Relaxed structures from a DFT study of AlMe2Cl adsorbed on AlN(10-10), with one NH2 on each top Al and one H on each top N

They can include metastable forms and reference structures, such as a clean host or a free molecule. Learned potentials proposed many of the starting structures, and made any amorphous part.

A slab (Al49C2ClH42N60), relaxed in r2SCAN+rVV10 with the first 72 atoms held:
154
Lattice="10.556 0 0 -4.6852 8.7729 0 0 0 35" pbc="T T F"
H 1.182 0.505 5
H 3.92 1.971 5
H 6.657 3.428 5
H -1.161 4.895 5
H 1.577 6.352 5
H 4.315 7.818 5
H 2.739 0.37 5.476
H 5.476 1.83 5.475
H 8.215 3.294 5.476
H 0.396 4.754 5.475
H 3.135 6.218 5.476
H 5.872 7.679 5.476
N 1.778 0.233 5.77
N 4.515 1.695 5.77
N 7.253 3.156 5.771
N -0.566 4.62 5.77
N 2.173 6.081 5.771
N 4.91 7.544 5.77
H 8.093 1.277 6.665
H 0.274 2.738 6.665
H 3.012 4.201 6.665
H 5.75 5.662 6.665
H -2.068 7.125 6.665
H 0.67 8.586 6.665
Al 1.391 0.721 7.49
Al 4.128 2.183 7.49
Al 6.866 3.645 7.49
Al -0.952 5.107 7.49
Al 1.786 6.569 7.49
Al 4.524 8.031 7.49
N 8.298 0.921 7.607
N 0.48 2.384 7.607
N 3.218 3.846 7.607
N 5.955 5.308 7.607
N -1.863 6.77 7.607
N 0.875 8.232 7.607
N 3.023 0.95 8.423
N 5.761 2.412 8.423
N -2.057 3.875 8.423
N 0.681 5.337 8.423
N 3.418 6.799 8.423
N -4.4 8.261 8.423
Al 6.633 0.752 8.457
Al 9.371 2.214 8.457
Al 1.553 3.676 8.457
Al 4.29 5.138 8.457
Al 7.028 6.6 8.457
Al -0.79 8.062 8.457
Al 0.003 0.001 10.213
N 6.924 0.212 10.232
Al 2.741 1.463 10.213
N -0.894 1.674 10.232
Al 5.479 2.925 10.213
N 1.843 3.136 10.232
Al -2.339 4.387 10.213
N 4.581 4.598 10.232
Al 0.398 5.849 10.213
N -3.237 6.06 10.232
Al 3.136 7.311 10.213
N -0.499 7.522 10.232
Al 5.278 0.001 11.131
N 1.648 0.213 11.116
Al 8.016 1.463 11.131
N 4.386 1.676 11.116
Al 0.198 2.925 11.131
N 7.124 3.138 11.116
Al 2.936 4.387 11.131
N -0.695 4.6 11.116
Al 5.673 5.849 11.131
N 2.043 6.062 11.116
Al -2.145 7.311 11.131
N 4.781 7.524 11.116
Al 1.37 0.734 12.909
N 8.294 0.944 12.919
Al 4.107 2.194 12.908
N 0.477 2.407 12.921
Al 6.844 3.654 12.907
N 3.213 3.867 12.92
Al -0.973 5.118 12.903
N 5.953 5.33 12.918
Al 1.767 6.579 12.905
N -1.867 6.793 12.918
Al 4.504 8.044 12.906
N 0.869 8.253 12.92
Al 6.648 0.731 13.821
N 3.015 0.944 13.813
Al -1.169 2.192 13.823
N 5.752 2.404 13.807
Al 1.571 3.651 13.828
N -2.063 3.869 13.803
Al 4.308 5.116 13.821
N 0.672 5.327 13.801
Al -3.514 6.583 13.815
N 3.414 6.791 13.8
Al -0.777 8.045 13.817
N -4.405 8.257 13.811
Al 10.536 0.021 15.591
N 6.927 0.21 15.604
Al 2.741 1.484 15.595
N -0.89 1.676 15.61
Al 5.459 2.937 15.589
N 1.853 3.131 15.621
Al 8.194 4.407 15.573
N 4.585 4.597 15.604
Al 0.383 5.876 15.568
N -3.234 6.071 15.605
Al 3.132 7.334 15.577
N -0.511 7.527 15.611
N 1.65 0.2 16.449
N 4.403 1.639 16.449
N 7.134 3.114 16.415
N -0.69 4.58 16.416
N 2.047 6.048 16.397
N 4.799 7.49 16.438
Al 8.026 1.439 16.544
Al 0.217 2.905 16.548
Al 2.949 4.38 16.546
Al 5.686 5.816 16.544
Al -2.146 7.307 16.51
Al 0.62 8.743 16.552
H 1.51 0.494 17.42
H 4.215 2.004 17.395
H 7.001 3.466 17.369
H -0.814 4.862 17.387
H 1.837 6.335 17.358
H 4.561 7.88 17.365
N 8.345 0.887 18.244
N 6.082 5.259 18.245
N 0.382 2.592 18.319
N 3.271 3.955 18.276
N -1.917 6.826 18.34
N 0.876 8.125 18.255
H -2.358 5.907 18.466
H -0.905 6.742 18.498
H 5.562 4.455 18.582
H 1.83 8.031 18.584
H 9.195 1.264 18.654
H 1.069 2.04 18.817
H 2.515 3.51 18.78
H 3.669 4.649 18.893
H 7.626 0.889 18.954
H -0.151 3.103 19.009
H 6.048 5.942 18.993
H 0.361 8.584 19
H 5.596 8.131 19.389
Cl 3.038 0.971 19.715
Al -2.428 7.706 20.046
C 6.182 7.878 20.278
H 5.709 7.006 20.744
H -4.534 8.707 20.978
H -0.305 6.744 21.16
C -1.377 6.746 21.388
H -1.685 5.698 21.477
H -1.482 7.184 22.385

A slab (Al49C2ClH42N60), relaxed in r2SCAN+rVV10 with the first 72 atoms held:
154
Lattice="10.556 0 0 -4.6852 8.7729 0 0 0 35" pbc="T T F"
H 1.182 0.505 5
H 3.92 1.971 5
H 6.657 3.428 5
H -1.161 4.895 5
H 1.577 6.352 5
H 4.315 7.818 5
H 2.739 0.37 5.476
H 5.476 1.83 5.475
H 8.215 3.294 5.476
H 0.396 4.754 5.475
H 3.135 6.218 5.476
H 5.872 7.679 5.476
N 1.778 0.233 5.77
N 4.515 1.695 5.77
N 7.253 3.156 5.771
N -0.566 4.62 5.77
N 2.173 6.081 5.771
N 4.91 7.544 5.77
H 8.093 1.277 6.665
H 0.274 2.738 6.665
H 3.012 4.201 6.665
H 5.75 5.662 6.665
H -2.068 7.125 6.665
H 0.67 8.586 6.665
Al 1.391 0.721 7.49
Al 4.128 2.183 7.49
Al 6.866 3.645 7.49
Al -0.952 5.107 7.49
Al 1.786 6.569 7.49
Al 4.524 8.031 7.49
N 8.298 0.921 7.607
N 0.48 2.384 7.607
N 3.218 3.846 7.607
N 5.955 5.308 7.607
N -1.863 6.77 7.607
N 0.875 8.232 7.607
N 3.023 0.95 8.423
N 5.761 2.412 8.423
N -2.057 3.875 8.423
N 0.681 5.337 8.423
N 3.418 6.799 8.423
N -4.4 8.261 8.423
Al 6.633 0.752 8.457
Al 9.371 2.214 8.457
Al 1.553 3.676 8.457
Al 4.29 5.138 8.457
Al 7.028 6.6 8.457
Al -0.79 8.062 8.457
Al 0.003 0.001 10.213
N 6.924 0.212 10.232
Al 2.741 1.463 10.213
N -0.894 1.674 10.232
Al 5.479 2.925 10.213
N 1.843 3.136 10.232
Al -2.339 4.387 10.213
N 4.581 4.598 10.232
Al 0.398 5.849 10.213
N -3.237 6.06 10.232
Al 3.136 7.311 10.213
N -0.499 7.522 10.232
Al 5.278 0.001 11.131
N 1.648 0.213 11.116
Al 8.016 1.463 11.131
N 4.386 1.676 11.116
Al 0.198 2.925 11.131
N 7.124 3.138 11.116
Al 2.936 4.387 11.131
N -0.695 4.6 11.116
Al 5.673 5.849 11.131
N 2.043 6.062 11.116
Al -2.145 7.311 11.131
N 4.781 7.524 11.116
Al 1.372 0.731 12.904
N 8.294 0.944 12.918
Al 4.109 2.195 12.906
N 0.475 2.404 12.919
Al 6.846 3.658 12.909
N 3.214 3.869 12.916
Al -0.973 5.119 12.908
N 5.951 5.331 12.921
Al 1.763 6.579 12.907
N -1.867 6.791 12.919
Al 4.502 8.042 12.904
N 0.873 8.255 12.921
Al 6.648 0.734 13.82
N 3.019 0.941 13.799
Al -1.171 2.196 13.816
N 5.755 2.407 13.809
Al 1.569 3.657 13.817
N -2.064 3.869 13.813
Al 4.304 5.117 13.823
N 0.67 5.329 13.81
Al -3.509 6.576 13.826
N 3.41 6.794 13.805
Al -0.773 8.038 13.824
N -4.407 8.252 13.8
Al -0.008 0.026 15.568
N 6.93 0.226 15.614
Al 2.735 1.484 15.573
N 9.654 1.679 15.609
Al 5.463 2.946 15.588
N 1.851 3.139 15.596
Al -2.35 4.405 15.594
N 4.581 4.598 15.608
Al 0.384 5.866 15.592
N -3.226 6.057 15.618
Al 3.111 7.332 15.578
N -0.496 7.519 15.611
N 1.657 0.196 16.408
N 4.399 1.648 16.429
N 7.129 3.121 16.449
N 2.051 6.038 16.427
N 4.787 7.508 16.405
Al 8.019 1.466 16.52
Al 0.232 2.889 16.533
Al 2.948 4.369 16.546
N -0.68 4.566 16.45
Al 5.687 5.827 16.536
Al -2.135 7.302 16.555
Al 0.606 8.746 16.55
H 1.421 0.535 17.35
H 4.165 1.989 17.37
H 6.918 3.504 17.385
H -0.836 4.82 17.43
H 1.89 6.426 17.369
H 4.675 7.75 17.389
N 0.557 2.267 18.224
N 3.233 3.832 18.259
N 5.939 5.349 18.262
N -1.895 7.016 18.324
N 0.993 8.189 18.25
N 8.315 1.012 18.352
H 7.898 0.091 18.519
H 9.332 0.918 18.475
H 1.535 2.329 18.497
H 0.219 7.626 18.606
H 4.159 3.863 18.661
H 6.778 5.686 18.716
H -1.767 6.15 18.828
H 5.192 5.391 18.941
H 5.824 0.126 18.958
H 0.033 2.674 18.992
H 2.571 4.02 19
H -2.18 7.716 18.996
H 5.392 2.319 19.225
Cl -1.788 3.95 19.792
Al 7.844 1.948 20.043
C 5.898 2.179 20.184
H 5.392 1.356 20.699
H 5.698 3.083 20.77
H 9.898 0.896 21.202
C 8.823 0.943 21.407
H 3.783 8.682 21.487
H 8.714 1.387 22.401
